Relaxed structures: P63/mmc Al5C3N(0001) on P63/mmc WSe2(0001)

7 cells of Al5C3N(0001) on 7 of WSe2(0001), with [4-510] along [5-4-10]; the film is strained by −0.7% and −0.7% in the plane and +0.4% along its normal. The learned potential PET-MAD placed the film on the substrate, for up to three pairs of terminations. DFT then relaxed up to 6 Å on each side of the interface, with the rest of the substrate held and the rest of the film rigid, and the same atoms of each slab alone.

The interface (70 Al, 42 C, 14 N, 56 Se and 28 W atoms), relaxed in r2SCAN+rVV10:
210
Lattice="-1.6497 8.5719 0 -6.5986 -5.7146 0 0 0 60.48" pbc="T T F"
Se -6.592 -1.912 7.691
Se -3.293 -1.912 7.691
Se -4.942 0.946 7.691
Se -1.643 0.946 7.691
Se -6.592 3.803 7.691
Se -3.293 3.803 7.691
Se -1.643 6.66 7.691
W -6.595 -3.817 9.355
W -4.945 -0.959 9.355
W -1.646 -0.959 9.355
W -6.595 1.898 9.355
W -3.296 1.898 9.355
W -4.945 4.755 9.355
W -1.646 4.755 9.355
Se -6.595 -1.912 11.015
Se -3.296 -1.912 11.015
Se -4.945 0.945 11.015
Se -1.646 0.945 11.015
Se -6.595 3.803 11.015
Se -3.296 3.803 11.015
Se -1.646 6.66 11.015
Se -6.599 -3.81 14.331
Se -4.949 -0.952 14.331
Se -1.65 -0.952 14.331
Se -6.599 1.905 14.331
Se -3.299 1.905 14.331
Se -4.949 4.762 14.331
Se -1.65 4.762 14.331
W -6.599 -1.905 15.998
W -3.299 -1.905 15.998
W -4.949 0.952 15.998
W -1.65 0.952 15.998
W -6.599 3.81 15.998
W -3.299 3.81 15.998
W -1.65 6.667 15.998
Se -6.599 -3.81 17.664
Se -4.949 -0.952 17.664
Se -1.65 -0.952 17.664
Se -6.599 1.905 17.664
Se -3.299 1.905 17.664
Se -4.949 4.762 17.664
Se -1.65 4.762 17.664
Se -6.599 -1.905 20.873
Se -3.299 -1.905 20.873
Se -4.949 0.952 20.873
Se -1.65 0.952 20.873
Se -6.599 3.81 20.873
Se -3.299 3.81 20.873
Se -1.65 6.667 20.873
W -6.599 -3.81 22.539
W -4.949 -0.952 22.539
W -1.65 -0.952 22.539
W -6.599 1.905 22.539
W -3.299 1.905 22.539
W -4.949 4.762 22.539
W -1.65 4.762 22.539
Se -6.599 -1.905 24.206
Se -3.299 -1.905 24.206
Se -4.949 0.952 24.206
Se -1.65 0.952 24.206
Se -6.599 3.81 24.206
Se -3.299 3.81 24.206
Se -1.65 6.667 24.206
Se -6.604 -3.76 27.427
Se -4.946 -0.901 27.426
Se -1.649 -0.903 27.427
Se -3.299 1.949 27.428
Se -6.603 1.953 27.426
Se -4.949 4.808 27.425
Se -1.65 4.806 27.426
W -6.595 -1.854 29.09
W -3.296 -1.857 29.09
W -4.953 1.004 29.092
W -1.651 0.999 29.098
W -6.606 3.857 29.089
W -3.298 3.851 29.092
W -1.652 6.709 29.091
Se -4.952 4.806 30.747
Se -6.597 -3.75 30.759
Se -4.942 -0.896 30.758
Se -1.645 -0.914 30.761
Se -6.613 1.956 30.759
Se -3.307 1.951 30.763
Se -1.645 4.804 30.761
Al -7.263 2.02 33.94
Al -1.148 4.474 33.937
Al -5.151 -3.288 33.979
Al -4.681 -0.027 33.952
Al -1.614 1.205 33.976
Al -4.205 3.246 33.976
Al -3.734 6.516 33.969
C -6.326 -4.789 34.213
C -5.865 -1.52 34.208
C -2.796 -0.29 34.212
C -5.38 1.744 34.207
C -2.319 2.976 34.21
C -4.913 5.017 34.223
C -1.848 6.244 34.203
Al -6.324 -4.792 36.148
Al -5.865 -1.516 36.144
Al -2.798 -0.291 36.147
Al -5.384 1.744 36.143
Al -2.316 2.979 36.146
Al -1.845 6.241 36.139
Al -4.912 5.017 36.156
C -5.15 -3.286 37.15
C -4.68 -0.021 37.149
C -1.613 1.204 37.147
C -4.205 3.245 37.149
C -3.734 6.513 37.15
C -7.267 2.019 37.15
C -1.143 4.472 37.15
Al -7.033 -3.016 38.143
Al -3.974 -1.787 38.144
Al -0.908 -0.567 38.143
Al -6.563 0.252 38.144
Al -3.498 1.479 38.143
Al -6.09 3.515 38.144
Al -3.024 4.744 38.144
C -7.034 -3.014 40.06
C -3.97 -1.789 40.06
C -0.906 -0.564 40.06
C -6.562 0.252 40.06
C -3.499 1.476 40.06
C -6.091 3.517 40.06
C -3.027 4.742 40.06
Al -5.149 -3.286 40.358
Al -4.677 -0.02 40.358
Al -1.614 1.204 40.358
Al -7.27 2.021 40.358
Al -4.206 3.245 40.358
Al -1.142 4.47 40.358
Al -3.735 6.511 40.358
N -5.149 -3.286 42.359
Al -7.035 -3.014 42.358
Al -3.971 -1.789 42.358
Al -0.907 -0.565 42.358
N -4.678 -0.02 42.359
Al -6.563 0.252 42.358
N -1.614 1.204 42.359
Al -3.5 1.476 42.358
N -7.27 2.021 42.359
N -4.206 3.245 42.359
Al -6.092 3.517 42.358
N -1.143 4.47 42.359
Al -3.028 4.742 42.358
N -3.735 6.511 42.359
Al -5.149 -3.287 44.359
Al -4.678 -0.021 44.359
Al -1.615 1.203 44.359
Al -7.271 2.02 44.359
Al -4.207 3.244 44.359
Al -1.143 4.469 44.359
Al -3.735 6.51 44.359
C -7.035 -3.015 44.658
C -3.971 -1.79 44.658
C -0.907 -0.566 44.658
C -6.563 0.251 44.658
C -3.5 1.475 44.658
C -6.092 3.516 44.658
C -3.029 4.741 44.658
Al -7.034 -3.013 46.575
Al -3.971 -1.789 46.575
Al -0.907 -0.564 46.575
Al -6.563 0.252 46.575
Al -3.499 1.477 46.575
Al -6.092 3.518 46.575
Al -3.028 4.742 46.575
C -5.149 -3.286 47.571
C -4.678 -0.02 47.571
C -1.614 1.204 47.571
C -7.27 2.021 47.571
C -4.207 3.245 47.571
C -1.143 4.47 47.571
C -3.735 6.511 47.571
Al -6.328 -4.782 48.563
Al -5.856 -1.517 48.563
Al -2.793 -0.292 48.563
Al -5.385 1.748 48.563
Al -2.321 2.973 48.563
Al -4.914 5.014 48.563
Al -1.85 6.239 48.563
C -6.324 -4.783 50.473
C -5.853 -1.518 50.473
C -2.789 -0.293 50.473
C -5.382 1.748 50.473
C -2.318 2.973 50.473
C -4.91 5.013 50.473
C -1.847 6.238 50.473
Al -5.146 -3.287 50.799
Al -4.675 -0.022 50.799
Al -1.611 1.203 50.799
Al -7.267 2.019 50.799
Al -4.204 3.244 50.799
Al -1.14 4.468 50.799
Al -3.732 6.509 50.799
Al -6.325 -4.785 52.698
Al -5.854 -1.519 52.698
Al -2.79 -0.295 52.698
Al -5.383 1.746 52.698
Al -2.319 2.97 52.698
Al -4.911 5.011 52.698
Al -1.848 6.236 52.698
N -5.147 -3.288 52.836
N -4.676 -0.023 52.836
N -1.612 1.202 52.836
N -7.268 2.018 52.836
N -4.204 3.243 52.836
N -1.141 4.468 52.836
N -3.733 6.508 52.836

The strained slab of P63/mmc Al5C3N(0001) alone (70 Al, 42 C and 14 N atoms), relaxed in r2SCAN+rVV10:
126
Lattice="-1.6497 8.5719 0 -6.5986 -5.7146 0 0 0 32" pbc="T T F"
Al -5.149 -3.283 6.577
Al -4.678 -0.018 6.577
Al -1.614 1.207 6.577
Al -7.27 2.023 6.577
Al -4.207 3.248 6.577
Al -1.143 4.472 6.577
Al -3.736 6.513 6.577
C -6.327 -4.78 6.813
C -5.856 -1.514 6.813
C -2.793 -0.289 6.813
C -5.385 1.751 6.813
C -2.322 2.976 6.813
C -4.914 5.016 6.813
C -1.85 6.241 6.813
Al -6.327 -4.78 8.749
Al -5.856 -1.514 8.749
Al -2.792 -0.29 8.749
Al -5.384 1.751 8.749
Al -2.321 2.976 8.749
Al -4.913 5.017 8.749
Al -1.85 6.241 8.749
C -5.148 -3.283 9.751
C -4.677 -0.017 9.751
C -1.613 1.207 9.752
C -7.269 2.024 9.751
C -4.206 3.248 9.751
C -1.142 4.473 9.752
C -3.734 6.514 9.752
Al -7.033 -3.011 10.747
Al -3.97 -1.786 10.747
Al -0.906 -0.561 10.747
Al -6.562 0.255 10.747
Al -3.499 1.48 10.747
Al -6.091 3.52 10.747
Al -3.027 4.745 10.747
C -7.033 -3.01 12.664
C -3.97 -1.785 12.664
C -0.906 -0.561 12.664
C -6.562 0.256 12.664
C -3.498 1.48 12.664
C -6.09 3.521 12.664
C -3.027 4.746 12.664
Al -5.148 -3.282 12.961
Al -4.677 -0.016 12.961
Al -1.613 1.208 12.961
Al -7.269 2.025 12.961
Al -4.205 3.249 12.961
Al -1.142 4.474 12.961
Al -3.734 6.514 12.961
N -5.148 -3.282 14.962
Al -7.034 -3.01 14.961
Al -3.97 -1.785 14.961
Al -0.907 -0.561 14.961
N -4.677 -0.016 14.962
Al -6.563 0.255 14.961
N -1.613 1.208 14.962
Al -3.499 1.48 14.961
N -7.269 2.025 14.962
N -4.205 3.249 14.962
Al -6.091 3.521 14.961
N -1.142 4.474 14.962
Al -3.028 4.745 14.961
N -3.734 6.515 14.962
Al -5.149 -3.283 16.962
Al -4.678 -0.017 16.962
Al -1.614 1.207 16.962
Al -7.27 2.024 16.962
Al -4.206 3.248 16.962
Al -1.143 4.473 16.962
Al -3.735 6.514 16.962
C -7.034 -3.011 17.261
C -3.97 -1.786 17.261
C -0.907 -0.562 17.261
C -6.563 0.255 17.261
C -3.499 1.479 17.261
C -6.091 3.52 17.261
C -3.028 4.745 17.261
Al -7.034 -3.01 19.179
Al -3.97 -1.785 19.179
Al -0.906 -0.56 19.179
Al -6.562 0.256 19.179
Al -3.499 1.48 19.179
Al -6.091 3.521 19.179
Al -3.027 4.746 19.179
C -5.149 -3.282 20.174
C -4.677 -0.017 20.174
C -1.614 1.208 20.174
C -7.27 2.024 20.174
C -4.206 3.249 20.174
C -1.142 4.473 20.174
C -3.735 6.514 20.174
Al -6.327 -4.779 21.166
Al -5.856 -1.513 21.166
Al -2.792 -0.289 21.166
Al -5.385 1.752 21.166
Al -2.321 2.977 21.166
Al -4.913 5.018 21.166
Al -1.849 6.242 21.166
C -6.324 -4.779 23.077
C -5.852 -1.514 23.077
C -2.789 -0.289 23.077
C -5.381 1.752 23.077
C -2.317 2.976 23.077
C -4.91 5.017 23.077
C -1.846 6.242 23.077
Al -5.146 -3.283 23.402
Al -4.675 -0.018 23.402
Al -1.611 1.207 23.402
Al -7.267 2.023 23.402
Al -4.203 3.248 23.402
Al -1.139 4.472 23.402
Al -3.732 6.513 23.402
Al -6.325 -4.781 25.301
Al -5.853 -1.516 25.301
Al -2.79 -0.291 25.301
Al -5.382 1.75 25.301
Al -2.318 2.974 25.301
Al -4.911 5.015 25.301
Al -1.847 6.24 25.301
N -5.146 -3.284 25.44
N -4.675 -0.019 25.44
N -1.611 1.206 25.44
N -7.268 2.022 25.44
N -4.204 3.247 25.44
N -1.14 4.471 25.44
N -3.732 6.512 25.44

The interface (70 Al, 42 C, 14 N, 56 Se and 28 W atoms), relaxed in r2SCAN+rVV10:
210
Lattice="-1.6497 8.5719 0 -6.5986 -5.7146 0 0 0 60.48" pbc="T T F"
Se -6.592 -1.912 7.61
Se -3.293 -1.912 7.61
Se -4.942 0.946 7.61
Se -1.643 0.946 7.61
Se -6.592 3.803 7.61
Se -3.293 3.803 7.61
Se -1.643 6.66 7.61
W -6.595 -3.817 9.273
W -4.945 -0.959 9.273
W -1.646 -0.959 9.273
W -6.595 1.898 9.273
W -3.296 1.898 9.273
W -4.945 4.755 9.273
W -1.646 4.755 9.273
Se -6.595 -1.912 10.934
Se -3.296 -1.912 10.934
Se -4.945 0.945 10.934
Se -1.646 0.945 10.934
Se -6.595 3.803 10.934
Se -3.296 3.803 10.934
Se -1.646 6.66 10.934
Se -6.599 -3.81 14.25
Se -4.949 -0.952 14.25
Se -1.65 -0.952 14.25
Se -6.599 1.905 14.25
Se -3.299 1.905 14.25
Se -4.949 4.762 14.25
Se -1.65 4.762 14.25
W -6.599 -1.905 15.916
W -3.299 -1.905 15.916
W -4.949 0.952 15.916
W -1.65 0.952 15.916
W -6.599 3.81 15.916
W -3.299 3.81 15.916
W -1.65 6.667 15.916
Se -6.599 -3.81 17.582
Se -4.949 -0.952 17.582
Se -1.65 -0.952 17.582
Se -6.599 1.905 17.582
Se -3.299 1.905 17.582
Se -4.949 4.762 17.582
Se -1.65 4.762 17.582
Se -6.599 -1.905 20.791
Se -3.299 -1.905 20.791
Se -4.949 0.952 20.791
Se -1.65 0.952 20.791
Se -6.599 3.81 20.791
Se -3.299 3.81 20.791
Se -1.65 6.667 20.791
W -6.599 -3.81 22.458
W -4.949 -0.952 22.458
W -1.65 -0.952 22.458
W -6.599 1.905 22.458
W -3.299 1.905 22.458
W -4.949 4.762 22.458
W -1.65 4.762 22.458
Se -6.599 -1.905 24.124
Se -3.299 -1.905 24.124
Se -4.949 0.952 24.124
Se -1.65 0.952 24.124
Se -6.599 3.81 24.124
Se -3.299 3.81 24.124
Se -1.65 6.667 24.124
Se -6.604 -3.792 27.385
Se -4.956 -0.938 27.388
Se -1.661 -0.933 27.388
Se -6.608 1.921 27.386
Se -3.31 1.919 27.385
Se -4.955 4.781 27.387
Se -1.659 4.781 27.384
W -3.306 3.823 29.049
W -6.609 -1.887 29.05
W -3.308 -1.888 29.057
W -4.958 0.965 29.052
W -1.657 0.972 29.05
W -6.604 3.827 29.051
W -1.663 6.684 29.051
Se -6.603 -3.787 30.715
Se -4.964 -0.942 30.722
Se -1.66 -0.924 30.719
Se -6.611 1.92 30.708
Se -3.308 1.921 30.718
Se -4.946 4.775 30.718
Se -1.663 4.779 30.719
N -4.32 -3.253 34.015
N -6.905 -1.215 34.013
N -3.841 0.012 34.012
N -0.784 1.232 34.018
N -6.433 2.052 34.028
N -3.371 3.279 34.014
N -2.899 6.535 34.015
Al -5.021 -1.484 34.132
Al -1.957 -0.266 34.138
Al -1.487 3.004 34.149
Al -4.082 5.043 34.141
Al -5.496 -4.751 34.158
Al -7.613 0.553 34.155
Al -4.547 1.781 34.152
Al -4.316 -3.251 36.044
Al -6.903 -1.216 36.044
Al -3.841 0.008 36.043
Al -0.784 1.231 36.047
Al -3.372 3.279 36.046
Al -2.901 6.539 36.045
Al -6.434 2.052 36.05
C -5.495 -4.75 36.362
C -5.02 -1.485 36.363
C -1.958 -0.266 36.362
C -7.613 0.552 36.361
C -4.547 1.778 36.361
C -1.487 3.003 36.359
C -4.082 5.045 36.361
Al -5.494 -4.751 38.275
Al -5.021 -1.486 38.275
Al -1.958 -0.264 38.275
Al -7.614 0.553 38.275
Al -4.548 1.778 38.275
Al -1.486 3.003 38.274
Al -4.08 5.045 38.275
C -4.314 -3.256 39.272
C -6.907 -1.215 39.272
C -3.843 0.01 39.272
C -0.779 1.234 39.272
C -6.435 2.051 39.272
C -3.372 3.275 39.272
C -2.9 6.541 39.272
Al -6.2 -2.984 40.267
Al -3.136 -1.759 40.267
Al -5.728 0.282 40.267
Al -2.665 1.506 40.267
Al -5.257 3.547 40.267
Al -2.193 4.772 40.267
Al -1.722 8.037 40.267
C -6.199 -2.983 42.184
C -3.136 -1.758 42.184
C -5.728 0.283 42.184
C -2.664 1.507 42.184
C -5.257 3.548 42.184
C -2.193 4.773 42.184
C -1.722 8.038 42.184
Al -4.314 -3.255 42.483
Al -6.906 -1.214 42.483
Al -3.842 0.011 42.483
Al -0.778 1.235 42.483
Al -6.434 2.052 42.483
Al -3.371 3.276 42.483
Al -2.9 6.542 42.483
N -4.314 -3.255 44.484
Al -6.199 -2.984 44.482
Al -3.135 -1.759 44.482
N -6.906 -1.214 44.484
N -3.843 0.01 44.484
Al -5.728 0.282 44.482
N -0.779 1.235 44.484
Al -2.664 1.506 44.482
N -6.435 2.051 44.484
N -3.371 3.276 44.484
Al -5.256 3.547 44.482
Al -2.193 4.772 44.482
N -2.9 6.541 44.484
Al -1.722 8.037 44.482
Al -4.313 -3.256 46.485
Al -6.905 -1.215 46.485
Al -3.842 0.01 46.485
Al -0.778 1.234 46.485
Al -6.434 2.05 46.485
Al -3.37 3.275 46.485
Al -2.899 6.54 46.485
C -6.199 -2.984 46.783
C -3.135 -1.759 46.783
C -5.728 0.282 46.783
C -2.664 1.506 46.783
C -5.256 3.547 46.783
C -2.192 4.772 46.783
C -1.721 8.037 46.783
Al -6.199 -2.987 48.697
Al -3.135 -1.762 48.697
Al -5.728 0.278 48.697
Al -2.664 1.503 48.697
Al -5.256 3.544 48.697
Al -2.193 4.768 48.697
Al -1.721 8.034 48.697
C -4.313 -3.258 49.682
C -6.905 -1.217 49.682
C -3.842 0.007 49.682
C -0.778 1.232 49.682
C -6.434 2.048 49.682
C -3.37 3.273 49.682
C -2.899 6.538 49.682
Al -5.49 -4.755 50.693
Al -5.019 -1.49 50.693
Al -1.955 -0.265 50.693
Al -7.611 0.551 50.693
Al -4.547 1.776 50.693
Al -1.484 3.001 50.693
Al -4.076 5.041 50.693
C -5.495 -4.755 52.633
C -5.024 -1.49 52.633
C -1.96 -0.265 52.633
C -7.616 0.551 52.633
C -4.552 1.776 52.633
C -1.489 3 52.633
C -4.081 5.041 52.633
Al -4.316 -3.258 52.887
Al -6.909 -1.217 52.887
Al -3.845 0.007 52.887
Al -0.781 1.232 52.887
Al -6.438 2.048 52.887
Al -3.374 3.273 52.887
Al -2.902 6.538 52.887

The strained slab of P63/mmc Al5C3N(0001) alone (70 Al, 42 C and 14 N atoms), relaxed in r2SCAN+rVV10:
126
Lattice="-1.6497 8.5719 0 -6.5986 -5.7146 0 0 0 32" pbc="T T F"
N -4.315 -3.254 6.563
N -6.907 -1.214 6.563
N -3.843 0.012 6.563
N -0.78 1.236 6.563
N -6.436 2.052 6.563
N -3.372 3.277 6.563
N -2.901 6.542 6.563
Al -5.493 -4.751 6.699
Al -5.022 -1.485 6.699
Al -1.958 -0.261 6.699
Al -7.614 0.555 6.699
Al -4.551 1.78 6.699
Al -1.487 3.005 6.699
Al -4.079 5.046 6.699
Al -4.315 -3.254 8.595
Al -6.907 -1.213 8.595
Al -3.843 0.011 8.595
Al -0.78 1.236 8.595
Al -6.436 2.052 8.595
Al -3.372 3.277 8.595
Al -2.901 6.542 8.595
C -5.493 -4.751 8.913
C -5.022 -1.485 8.913
C -1.958 -0.261 8.913
C -7.614 0.556 8.913
C -4.55 1.78 8.913
C -1.487 3.005 8.913
C -4.079 5.046 8.913
Al -5.493 -4.75 10.827
Al -5.022 -1.484 10.827
Al -1.958 -0.26 10.827
Al -7.614 0.557 10.827
Al -4.55 1.781 10.827
Al -1.487 3.006 10.827
Al -4.079 5.047 10.827
C -4.315 -3.253 11.824
C -6.907 -1.212 11.824
C -3.843 0.013 11.824
C -0.78 1.237 11.824
C -6.436 2.054 11.824
C -3.372 3.278 11.824
C -2.901 6.544 11.824
Al -6.2 -2.98 12.818
Al -3.136 -1.756 12.818
Al -5.728 0.285 12.818
Al -2.665 1.51 12.818
Al -5.257 3.55 12.818
Al -2.193 4.775 12.818
Al -1.722 8.04 12.818
C -6.2 -2.98 14.736
C -3.136 -1.755 14.736
C -5.728 0.286 14.736
C -2.665 1.51 14.736
C -5.257 3.551 14.736
C -2.193 4.776 14.736
C -1.722 8.041 14.736
Al -4.314 -3.252 15.034
Al -6.906 -1.211 15.034
Al -3.842 0.014 15.034
Al -0.779 1.238 15.034
Al -6.435 2.055 15.034
Al -3.371 3.279 15.034
Al -2.9 6.545 15.034
N -4.314 -3.252 17.036
Al -6.199 -2.981 17.034
Al -3.136 -1.756 17.034
N -6.907 -1.211 17.036
N -3.843 0.013 17.036
Al -5.728 0.285 17.034
N -0.779 1.238 17.036
Al -2.664 1.509 17.034
N -6.435 2.054 17.036
N -3.372 3.279 17.036
Al -5.257 3.55 17.034
Al -2.193 4.775 17.034
N -2.9 6.544 17.036
Al -1.722 8.04 17.034
Al -4.313 -3.253 19.037
Al -6.906 -1.212 19.037
Al -3.842 0.013 19.037
Al -0.778 1.237 19.037
Al -6.434 2.054 19.037
Al -3.371 3.278 19.037
Al -2.899 6.544 19.037
C -6.199 -2.981 19.335
C -3.135 -1.756 19.335
C -5.728 0.285 19.335
C -2.664 1.509 19.335
C -5.256 3.55 19.335
C -2.193 4.775 19.335
C -1.721 8.04 19.335
Al -6.199 -2.984 21.249
Al -3.135 -1.759 21.249
Al -5.728 0.282 21.249
Al -2.664 1.506 21.249
Al -5.256 3.547 21.249
Al -2.193 4.772 21.249
Al -1.722 8.037 21.249
C -4.313 -3.255 22.234
C -6.906 -1.214 22.234
C -3.842 0.01 22.234
C -0.778 1.235 22.234
C -6.434 2.051 22.234
C -3.371 3.276 22.234
C -2.899 6.541 22.234
Al -5.49 -4.752 23.245
Al -5.019 -1.486 23.245
Al -1.955 -0.262 23.245
Al -7.611 0.554 23.245
Al -4.547 1.779 23.245
Al -1.484 3.004 23.245
Al -4.076 5.045 23.245
C -5.495 -4.752 25.185
C -5.024 -1.486 25.185
C -1.96 -0.262 25.185
C -7.616 0.554 25.185
C -4.553 1.779 25.185
C -1.489 3.003 25.185
C -4.081 5.045 25.185
Al -4.317 -3.255 25.439
Al -6.909 -1.214 25.439
Al -3.845 0.01 25.439
Al -0.782 1.235 25.439
Al -6.438 2.051 25.439
Al -3.374 3.276 25.439
Al -2.903 6.541 25.439
